Relaxed structures from a DFT study of the Al adatom on Al-terminated D022 Al3Ta(101)

They can include metastable forms and reference structures, such as a clean host or a free molecule. Learned potentials proposed many of the starting structures, and made any amorphous part.

The clean face (9 Al and 2 Ta atoms), relaxed in r2SCAN with the first 4 atoms held:
11
Lattice="3.8353 0 0 1.9176 4.6646 0 0 0 24" pbc="T T F"
Al 3.835 0.427 6.5
Al 1.918 2.365 7.374
Al 3.835 4.303 8.248
Ta 3.835 1.577 9.122
Al 1.918 3.521 9.993
Al 1.918 0.794 10.882
Al 3.835 2.742 11.776
Ta 3.835 0.009 12.634
Al 1.918 1.968 13.479
Al 3.835 3.865 14.551
Al 3.835 1.198 15.17

A slab (72 Al and 16 Ta atoms), relaxed in r2SCAN with the first 32 atoms held:
88
Lattice="7.6705 -9.3292 0 7.6705 9.3292 0 0 0 24" pbc="T T F"
Al 7.671 -8.902 6.5
Al 5.753 -4.238 6.5
Al 9.588 -4.238 6.5
Al 3.835 0.427 6.5
Al 7.67 0.427 6.5
Al 11.506 0.427 6.5
Al 5.753 5.091 6.5
Al 9.588 5.091 6.5
Al 5.753 -6.964 7.374
Al 9.588 -6.964 7.374
Al 3.835 -2.3 7.374
Al 7.671 -2.3 7.374
Al 11.506 -2.3 7.374
Al 5.753 2.365 7.374
Al 9.588 2.365 7.374
Al 7.67 7.03 7.374
Al 7.671 -5.026 8.248
Al 1.918 -0.361 8.248
Al 5.753 -0.361 8.248
Al 9.588 -0.361 8.248
Al 13.423 -0.361 8.248
Al 3.835 4.303 8.248
Al 7.67 4.303 8.248
Al 11.506 4.303 8.248
Ta 7.67 -7.753 9.122
Ta 5.753 -3.088 9.122
Ta 9.588 -3.088 9.122
Ta 3.835 1.577 9.122
Ta 7.67 1.577 9.122
Ta 11.506 1.577 9.122
Ta 5.753 6.241 9.122
Ta 9.588 6.241 9.122
Al 5.753 -5.809 9.996
Al 9.588 -5.809 9.996
Al 3.835 -1.144 9.996
Al 7.67 -1.144 9.996
Al 11.506 -1.144 9.996
Al 5.753 3.521 9.996
Al 9.588 3.521 9.996
Al 7.67 8.185 9.996
Al 3.835 -3.871 10.884
Al 7.671 -3.871 10.884
Al 11.506 -3.871 10.884
Al 1.918 0.793 10.884
Al 5.753 0.793 10.884
Al 9.588 0.793 10.884
Al 13.423 0.793 10.884
Al 7.67 5.458 10.884
Al 7.67 -6.589 11.776
Al 1.918 -1.924 11.776
Al 5.753 -1.924 11.776
Al 9.588 -1.924 11.776
Al 13.423 -1.924 11.776
Al 3.835 2.74 11.776
Al 7.671 2.74 11.776
Al 11.506 2.74 11.776
Ta 7.671 -9.322 12.639
Ta 5.753 -4.657 12.639
Ta 9.588 -4.657 12.639
Ta 3.835 0.007 12.639
Ta 7.671 0.007 12.639
Ta 11.506 0.008 12.639
Ta 5.753 4.672 12.639
Ta 9.588 4.672 12.639
Al 3.835 -2.695 13.487
Al 7.67 -2.695 13.487
Al 11.506 -2.695 13.487
Al 1.918 1.969 13.487
Al 5.753 1.969 13.487
Al 9.588 1.969 13.487
Al 13.423 1.969 13.487
Al 7.67 6.634 13.487
Al 7.671 -5.466 14.556
Al 1.918 -0.802 14.556
Al 5.753 -0.802 14.556
Al 9.588 -0.802 14.556
Al 13.423 -0.802 14.556
Al 3.835 3.863 14.556
Al 7.67 3.863 14.556
Al 11.506 3.863 14.556
Al 7.671 -8.127 15.173
Al 5.753 -3.463 15.173
Al 9.588 -3.463 15.173
Al 3.835 1.202 15.173
Al 7.67 1.202 15.173
Al 11.506 1.202 15.173
Al 5.753 5.867 15.173
Al 9.588 5.867 15.173

A slab (73 Al and 16 Ta atoms), relaxed in r2SCAN with the first 32 atoms held:
89
Lattice="7.6705 -9.3292 0 7.6705 9.3292 0 0 0 24" pbc="T T F"
Al 7.671 -8.902 6.5
Al 5.753 -4.238 6.5
Al 9.588 -4.238 6.5
Al 3.835 0.427 6.5
Al 7.67 0.427 6.5
Al 11.506 0.427 6.5
Al 5.753 5.091 6.5
Al 9.588 5.091 6.5
Al 5.753 -6.964 7.374
Al 9.588 -6.964 7.374
Al 3.835 -2.3 7.374
Al 7.671 -2.3 7.374
Al 11.506 -2.3 7.374
Al 5.753 2.365 7.374
Al 9.588 2.365 7.374
Al 7.67 7.03 7.374
Al 7.671 -5.026 8.248
Al 1.918 -0.361 8.248
Al 5.753 -0.361 8.248
Al 9.588 -0.361 8.248
Al 13.423 -0.361 8.248
Al 3.835 4.303 8.248
Al 7.67 4.303 8.248
Al 11.506 4.303 8.248
Ta 7.67 -7.753 9.122
Ta 5.753 -3.088 9.122
Ta 9.588 -3.088 9.122
Ta 3.835 1.577 9.122
Ta 7.67 1.577 9.122
Ta 11.506 1.577 9.122
Ta 5.753 6.241 9.122
Ta 9.588 6.241 9.122
Al 5.745 -5.806 9.987
Al 9.588 -5.804 9.987
Al 3.845 -1.145 9.988
Al 7.671 -1.142 10.004
Al 11.506 -1.142 10.004
Al 5.761 3.523 9.987
Al 9.588 3.516 9.991
Al 7.661 8.184 9.988
Al 3.829 -3.872 10.868
Al 7.664 -3.861 10.886
Al 11.512 -3.861 10.886
Al 1.918 0.768 10.853
Al 5.759 0.792 10.887
Al 9.588 0.782 10.893
Al 13.417 0.792 10.887
Al 7.677 5.457 10.868
Al 7.657 -6.583 11.741
Al 1.918 -1.915 11.738
Al 3.849 2.746 11.741
Al 5.756 -1.917 11.786
Al 9.588 -1.933 11.793
Al 13.42 -1.917 11.786
Al 7.673 2.743 11.777
Al 11.503 2.743 11.777
Ta 7.68 -9.3 12.641
Ta 9.588 -4.662 12.62
Ta 5.723 -4.639 12.636
Ta 3.826 0.029 12.641
Ta 5.782 4.691 12.636
Ta 9.588 4.679 12.623
Ta 7.667 0.011 12.667
Ta 11.51 0.011 12.667
Al 1.917 1.951 13.374
Al 3.796 -2.682 13.451
Al 7.68 -2.689 13.53
Al 11.496 -2.689 13.531
Al 5.759 1.979 13.496
Al 9.588 1.973 13.487
Al 13.417 1.979 13.496
Al 7.71 6.647 13.451
Al 7.556 -5.364 14.451
Al 1.918 -0.856 14.52
Al 3.949 3.965 14.45
Al 5.758 -0.781 14.586
Al 9.588 -0.782 14.614
Al 13.42 -0.782 14.586
Al 7.708 3.879 14.579
Al 11.467 3.879 14.579
Al 7.688 -8.148 15.169
Al 5.641 -3.405 15.168
Al 3.818 1.182 15.168
Al 7.687 1.219 15.2
Al 11.49 1.219 15.2
Al 5.865 5.924 15.168
Al 9.588 5.851 15.199
Al 9.588 -3.527 15.257
Al 9.587 -6.191 15.854
